Relaxed structures from a DFT study of a regular O atom near the interface of amorphous HfO2 on amorphous In3GaZn2O8

They can include metastable forms and reference structures, such as a clean host or a free molecule. Learned potentials proposed many of the starting structures, and made any amorphous part.

A reaction's end (Ga10HHf40In30O160Zn20, charge +1), relaxed in HSE06:
261
Lattice="11 0 0 0 11 0 0 0 26.6804" pbc="T T T"
In 1.693 9.278 0.273
O 4.199 5.784 0.376
O 5.055 0.043 0.554
Ga 0.867 4.094 0.743
O 3.46 8.336 0.814
O 10.523 5.398 0.915
In 9.672 1.829 0.96
Zn 5.092 1.927 1.09
O 0.441 7.78 1.112
O 7.02 5.346 1.446
Zn 6.948 7.453 1.532
O 7.471 9.704 1.501
O 8.892 7.37 1.582
In 9.631 9.416 1.814
O 0.628 2.597 1.887
O 0.71 10.222 1.915
In 1.912 0.954 1.98
O 1.932 5.059 2.011
In 4.853 9.572 2.032
In 3.649 6.512 2.22
Zn 7.244 0.442 2.338
O 3.587 2.167 2.432
In 8.904 5.281 2.353
Ga 0.728 6.462 2.413
O 9.265 0.437 2.493
O 6.471 2.312 2.507
Zn 5.968 4.156 2.496
O 9.197 3.226 2.765
O 5.368 7.652 2.79
O 3.113 10.438 2.976
Zn 3.035 3.805 3.301
O 2.093 7.363 3.308
O 4.618 5.038 3.491
O 5.784 10.745 3.578
O 10.489 5.978 3.665
In 1.527 9.265 3.726
Zn 4.229 0.891 3.873
O 10.262 9.115 3.897
Zn 7.799 2.465 3.984
In 0.016 3.374 4.005
O 7.891 5.637 4.242
O 0.68 1.297 4.298
In 9.951 0.141 4.537
In 5.776 6.604 4.701
In 9.238 7.399 4.683
O 1.859 3.992 4.779
O 7.283 8.124 4.844
O 8.015 0.697 4.945
In 6.637 9.954 5.346
O 3.474 1.343 5.527
O 9.8 3.674 5.635
O 7.065 3.109 5.685
O 3.829 6.92 5.679
O 1.842 9.298 5.765
Ga 8.094 4.665 5.86
In 2.606 5.271 6.236
In 1.531 1.136 6.261
O 4.738 9.716 6.329
O 6.331 5.528 6.368
O 10.659 0.033 6.531
Ga 3.349 8.477 6.535
O 9.89 7.927 6.56
Ga 4.254 0.41 6.93
Zn 5.509 3.599 6.888
In 7.623 1.44 6.961
Zn 0.31 9.166 6.99
O 7.451 10.373 7.211
O 5.567 1.578 7.403
O 3.841 4.274 7.505
O 8.828 5.308 7.451
O 1.016 5.515 7.482
In 10.578 3.969 7.666
O 2.726 0.282 7.914
O 0.851 2.252 7.922
Ga 9.149 7.039 7.949
O 9.085 2.312 8.069
Zn 6.362 6.053 8.187
O 2.823 8.105 8.264
In 10.303 0.573 8.569
O 7.537 7.553 8.74
O 6.336 4.081 8.813
O 0.475 9.758 8.873
Zn 1.467 6.716 8.983
In 7.034 9.66 9.09
O 10.409 7.017 9.294
Zn 5.429 1.329 9.423
Zn 2.129 1.932 9.364
In 2.609 9.788 9.529
In 4.304 4.463 9.555
O 5.019 10.394 9.564
O 7.298 1.252 9.715
In 8.025 3.358 9.745
O 9.038 10.036 9.736
O 10.037 4.234 9.79
O 5.263 6.416 9.829
O 3.985 2.453 9.888
O 2.653 5.651 10.252
Ga 10.498 8.795 10.267
O 10.428 1.19 10.518
O 2.312 0.447 10.744
O 1.318 8.024 10.726
Ga 9.796 5.9 10.779
In 6.998 7.048 10.984
In 3.763 7.188 11.112
In 8.523 0.578 11.243
O 1.647 2.962 11.19
O 8.005 5.263 11.156
O 6.635 9.063 11.155
O 9.156 7.656 11.328
O 3.567 9.149 11.532
Ga 5.157 10.127 11.522
In 10.61 3.022 11.569
Zn 0.753 0.373 11.848
O 8.516 2.699 11.76
In 3.557 1.914 11.923
O 4.034 4.062 12.104
In 2.025 4.783 12.109
O 10.791 9.681 12.097
O 5.421 0.877 12.213
O 10.865 5.228 12.173
O 5.388 6.748 12.533
In 1.301 8.309 12.797
Zn 8.043 4.205 12.887
O 8.047 10.692 13.009
In 9.104 8.789 13.084
O 10.829 1.517 13.154
O 2.589 6.593 13.186
Ga 4.966 5.096 13.257
O 2.616 1.006 13.567
O 5.192 9.856 13.668
O 6.388 4.097 13.777
O 10.678 7.481 13.87
O 1.226 3.938 13.956
Zn 5.858 8.049 13.958
O 7.714 7.737 14.102
Hf 6.359 0.405 14.19
Zn 3.364 10.36 14.326
O 9.168 4.599 14.419
Hf 10.949 5.57 14.367
Zn 9.785 0.744 14.682
Hf 1.192 2.037 14.676
O 2.214 8.764 14.672
O 4.31 5.287 14.998
O 5.199 1.915 15.078
Hf 3.127 6.978 15.331
O 8.081 0.419 15.372
O 0.49 10.968 15.393
Zn 8.254 6.692 15.567
O 10.439 2.448 15.657
Hf 5.823 3.883 15.74
O 4.878 7.971 15.653
O 1.462 5.925 15.82
O 2.471 2.4 16.227
O 5.869 10.763 16.181
O 9.978 5.934 16.264
O 3.112 10.721 16.289
O 7.479 2.777 16.359
Hf 9.231 3.852 16.431
O 6.927 5.429 16.407
Hf 1.355 9.741 16.656
Hf 4.343 1.205 16.828
O 7.628 7.909 17.067
Hf 5.81 8.917 17.178
Hf 7.779 0.886 17.292
O 2.505 7.83 17.295
O 4.734 3.385 17.353
O 10.789 8.283 17.366
O 0.092 4.094 17.607
Hf 0.598 6.398 17.625
O 9.464 10.662 17.66
Hf 1.973 3.298 17.91
O 9.23 2.054 18.243
O 8.573 4.617 18.229
O 5.946 1.241 18.319
Hf 9.028 8.787 18.33
Hf 7.029 6.001 18.379
O 5.288 7.37 18.396
O 4.496 9.869 18.516
O 7.219 10.001 18.51
O 1.275 10.663 18.471
O 3.362 1.892 18.661
O 2.13 5.171 18.671
O 0.885 2.112 19.133
Hf 10.463 0.551 19.225
Hf 3.555 8.129 19.288
Hf 5.265 2.961 19.402
Hf 10.011 3.665 19.431
O 5.923 4.846 19.474
O 10.644 5.882 19.497
O 8.303 7.177 19.506
O 1.458 7.732 19.751
O 9.994 9.475 19.994
Hf 5.896 10.666 20.016
Hf 2.482 0.685 20.066
O 6.824 2.434 20.518
O 3.592 6.504 20.49
Hf 1.499 5.785 20.595
O 4.506 0.988 20.715
O 9.809 1.941 20.707
O 8.7 4.504 20.739
O 2.702 9.716 20.725
O 5.067 9.02 20.918
O 0.618 0.183 20.995
O 0.474 3.989 21.016
O 4.202 3.568 21.052
Hf 9.283 6.342 21.135
Hf 0.676 9.085 21.179
O 7.309 10.612 21.392
O 2.291 1.891 21.727
Hf 4.432 5.344 21.933
O 0.099 6.969 21.892
Hf 7.511 3.458 22.006
Hf 0.309 2.148 22.07
O 8.028 7.59 22.131
O 6.407 5.175 22.415
O 2.314 5.664 22.457
Hf 3.861 9.217 22.516
Hf 4.149 2.119 22.651
Hf 8.184 9.51 22.69
O 1.947 8.59 22.818
O 10.205 9.397 22.799
O 4.676 7.29 23.038
O 4.19 0.052 23.139
O 8.87 5.347 23.082
O 6.2 2.338 23.252
O 8.915 2.597 23.294
O 4.076 4.073 23.54
O 0.608 0.688 23.722
H 4.005 6.929 23.669
O 0.437 3.257 23.803
Hf 7.287 6.557 23.832
Hf 1.349 6.866 23.753
O 7.232 8.62 24.283
O 8.61 10.892 24.27
O 3.244 1.848 24.579
Hf 9.74 4.221 24.559
Hf 7.547 1.71 24.681
Hf 10.527 10.254 24.681
O 3.851 9.167 24.842
O 10.99 5.914 24.912
O 2.962 6.424 24.87
O 6.147 0.205 24.963
O 5.732 5.915 25.069
O 0.609 8.512 25.236
Hf 4.147 0.108 25.287
Hf 1.189 1.921 25.251
O 8.03 3.533 25.465
Hf 3.886 4.383 25.517
O 8.459 6.234 25.483
Hf 4.493 7.459 25.877
Hf 7.335 9.923 26.1
O 10.876 0.574 26.188
O 10.611 3.128 26.201
O 2.169 3.607 26.202
O 9.32 9.153 26.219
Zn 6.781 4.716 26.326
O 5.273 3.25 26.38
Hf 10.067 7.121 26.364
O 2.403 0.292 26.511
O 7.981 0.981 26.629
O 6.101 8.342 26.645

A reaction's end (Ga10HHf40In30O160Zn20, charge +1), relaxed in HSE06:
261
Lattice="11 0 0 0 11 0 0 0 26.6804" pbc="T T T"
O 7.937 0.935 0.003
O 4.264 5.593 0.245
In 1.749 9.215 0.251
O 5.106 10.881 0.501
Ga 0.901 4.074 0.743
O 3.486 8.178 0.673
O 10.536 5.383 0.907
In 9.64 1.849 0.956
Zn 5.182 1.742 1.133
O 0.434 7.769 1.089
O 7.035 5.319 1.494
Zn 6.946 7.455 1.496
O 7.423 9.606 1.493
O 8.894 7.343 1.583
In 9.642 9.401 1.788
In 1.91 0.929 1.923
O 0.632 2.586 1.908
O 0.728 10.189 1.876
O 1.959 5.041 1.99
In 4.827 9.465 1.994
In 3.681 6.432 2.062
Zn 7.26 0.34 2.38
O 3.615 2.112 2.385
In 8.937 5.264 2.372
Ga 0.757 6.455 2.393
O 9.262 0.399 2.48
O 6.482 2.243 2.536
Zn 6.004 4.085 2.506
O 5.358 7.578 2.745
O 9.196 3.197 2.758
O 3.118 10.388 2.909
O 2.16 7.357 3.217
Zn 3.064 3.756 3.282
O 4.628 4.995 3.438
O 5.766 10.666 3.559
O 10.523 5.983 3.659
In 1.537 9.227 3.695
Zn 4.216 0.818 3.851
O 10.27 9.088 3.876
Zn 7.82 2.424 3.991
In 0.036 3.327 3.999
O 7.917 5.616 4.245
O 0.679 1.256 4.299
In 9.954 0.101 4.535
In 5.754 6.564 4.668
In 9.236 7.384 4.674
O 1.883 3.953 4.758
O 7.267 8.089 4.823
O 8.012 0.652 4.937
In 6.625 9.913 5.346
O 3.471 1.296 5.502
O 9.816 3.655 5.622
O 7.079 3.085 5.682
O 3.824 6.892 5.674
O 1.835 9.268 5.74
Ga 8.102 4.644 5.855
In 2.603 5.24 6.221
In 1.529 1.107 6.258
O 6.327 5.507 6.35
O 4.73 9.691 6.33
O 10.652 0.014 6.533
Ga 3.34 8.451 6.524
O 9.883 7.92 6.553
Ga 4.254 0.39 6.921
Zn 5.516 3.587 6.887
In 7.621 1.414 6.959
Zn 0.312 9.151 6.985
O 7.436 10.351 7.209
O 5.563 1.564 7.396
O 8.831 5.295 7.442
O 3.84 4.254 7.499
O 1.018 5.495 7.473
In 10.577 3.953 7.662
O 2.728 0.269 7.909
O 0.851 2.236 7.918
Ga 9.149 7.028 7.943
O 9.081 2.3 8.063
Zn 6.359 6.049 8.17
O 2.809 8.098 8.256
In 10.302 0.567 8.572
O 7.537 7.542 8.736
O 6.335 4.082 8.808
O 0.471 9.753 8.868
Zn 1.466 6.705 8.973
In 7.032 9.65 9.095
O 10.413 7.01 9.287
Zn 5.422 1.324 9.418
Zn 2.127 1.93 9.365
In 4.302 4.464 9.549
In 2.603 9.781 9.531
O 5.019 10.39 9.57
O 7.292 1.256 9.717
In 8.021 3.356 9.745
O 9.033 10.038 9.738
O 10.031 4.231 9.787
O 5.261 6.417 9.823
O 3.982 2.454 9.889
O 2.651 5.651 10.251
Ga 10.498 8.793 10.264
O 10.421 1.196 10.521
O 2.308 0.446 10.744
O 1.321 8.03 10.722
Ga 9.795 5.9 10.778
In 6.994 7.045 10.986
In 3.762 7.188 11.112
In 8.518 0.584 11.247
O 1.644 2.965 11.192
O 8.004 5.266 11.162
O 6.637 9.063 11.162
O 9.16 7.659 11.32
O 3.567 9.148 11.538
Ga 5.157 10.13 11.53
In 10.604 3.029 11.573
O 8.51 2.706 11.766
Zn 0.749 0.385 11.852
In 3.552 1.921 11.925
O 4.032 4.069 12.11
In 2.023 4.787 12.112
O 10.791 9.689 12.09
O 5.416 0.884 12.216
O 10.865 5.231 12.172
O 5.384 6.756 12.536
In 1.305 8.324 12.794
Zn 8.044 4.213 12.901
O 8.047 10.705 13.021
In 9.103 8.801 13.074
O 10.824 1.531 13.161
O 2.576 6.601 13.194
Ga 4.966 5.104 13.263
O 2.613 1.022 13.573
O 5.193 9.87 13.68
O 6.386 4.107 13.793
O 10.68 7.497 13.866
O 1.231 3.953 13.965
Zn 5.855 8.059 13.969
O 7.713 7.75 14.089
Hf 6.352 0.43 14.196
Zn 3.365 10.38 14.335
O 9.181 4.62 14.424
Hf 10.961 5.59 14.375
Zn 9.777 0.768 14.695
Hf 1.186 2.053 14.686
O 2.213 8.785 14.671
O 4.312 5.315 15.003
O 5.201 1.944 15.091
Hf 3.123 7.002 15.339
O 8.064 0.483 15.379
O 0.48 10.985 15.399
Zn 8.277 6.734 15.562
O 10.438 2.476 15.673
O 4.875 7.995 15.667
Hf 5.815 3.913 15.76
O 1.472 5.939 15.842
O 2.453 2.406 16.243
O 5.864 10.798 16.196
O 9.991 5.973 16.264
O 3.112 10.744 16.297
O 7.474 2.829 16.393
Hf 9.24 3.892 16.443
O 6.944 5.466 16.384
Hf 1.36 9.766 16.662
Hf 4.335 1.244 16.842
O 7.622 7.962 17.056
Hf 5.794 8.958 17.191
Hf 7.76 0.939 17.305
O 4.675 3.411 17.343
O 2.488 7.855 17.298
O 10.781 8.32 17.381
O 0.113 4.146 17.62
Hf 0.617 6.445 17.648
O 9.447 10.717 17.659
Hf 1.989 3.344 17.917
O 8.607 4.679 18.235
O 5.931 1.294 18.337
O 9.224 2.105 18.263
Hf 7.044 6.045 18.34
Hf 9.016 8.843 18.328
O 5.288 7.414 18.423
O 4.481 9.912 18.533
O 7.202 10.042 18.525
O 1.264 10.7 18.474
O 3.353 1.928 18.685
O 2.158 5.211 18.728
O 0.878 2.163 19.134
Hf 10.458 0.605 19.219
O 5.949 4.842 19.346
Hf 3.573 8.171 19.342
Hf 5.234 3.016 19.441
Hf 10.022 3.707 19.447
O 10.653 5.909 19.526
O 8.309 7.222 19.493
O 1.459 7.747 19.753
O 9.985 9.542 19.99
Hf 5.885 10.703 20.038
Hf 2.489 0.694 20.065
O 6.794 2.472 20.55
Hf 1.497 5.814 20.632
O 3.598 6.604 20.647
O 4.503 1.051 20.735
O 9.819 1.976 20.73
O 2.709 9.733 20.698
O 8.697 4.519 20.764
O 5.068 9.05 20.937
O 0.631 0.226 20.993
O 0.487 4.027 21.043
Hf 9.235 6.377 21.117
Hf 0.683 9.148 21.143
O 4.265 3.704 21.154
O 7.312 10.675 21.388
O 2.298 1.941 21.708
O 0.034 7.045 21.875
Hf 7.458 3.513 22.033
Hf 0.335 2.17 22.065
O 8.025 7.659 22.111
Hf 4.378 5.511 22.167
O 6.379 5.251 22.353
Hf 4.142 2.148 22.628
O 2.208 5.795 22.56
Hf 3.899 9.129 22.6
Hf 8.195 9.587 22.693
O 1.924 8.677 22.797
O 10.216 9.433 22.82
O 4.154 0.031 23.119
O 8.797 5.384 23.116
O 6.121 2.443 23.31
O 4.821 7.333 23.315
O 8.792 2.658 23.376
O 3.919 4.149 23.645
O 0.605 0.712 23.731
Hf 1.098 7.058 23.704
O 0.418 3.266 23.805
Hf 7.218 6.629 23.774
H 2.803 5.67 24.335
O 7.265 8.682 24.266
O 8.591 10.972 24.284
O 3.287 1.882 24.582
Hf 9.722 4.201 24.552
Hf 10.475 10.32 24.71
Hf 7.415 1.795 24.815
O 3.795 9.162 24.847
O 6.132 0.173 24.919
O 10.849 5.969 24.872
O 5.761 5.693 25.006
O 2.65 6.403 24.964
O 0.572 8.549 25.226
Hf 4.145 0.094 25.253
Hf 1.194 1.933 25.262
O 8.347 6.328 25.516
Hf 4.103 4.013 25.619
Hf 4.519 7.324 25.605
O 8.131 3.534 25.652
Hf 7.268 9.892 26.094
O 10.872 0.617 26.214
O 5.503 2.783 26.207
O 10.673 3.145 26.2
O 9.296 9.174 26.236
O 2.267 3.486 26.298
Zn 7.018 4.948 26.32
Hf 10.016 7.128 26.385
O 2.412 0.272 26.488
O 6.075 8.195 26.523
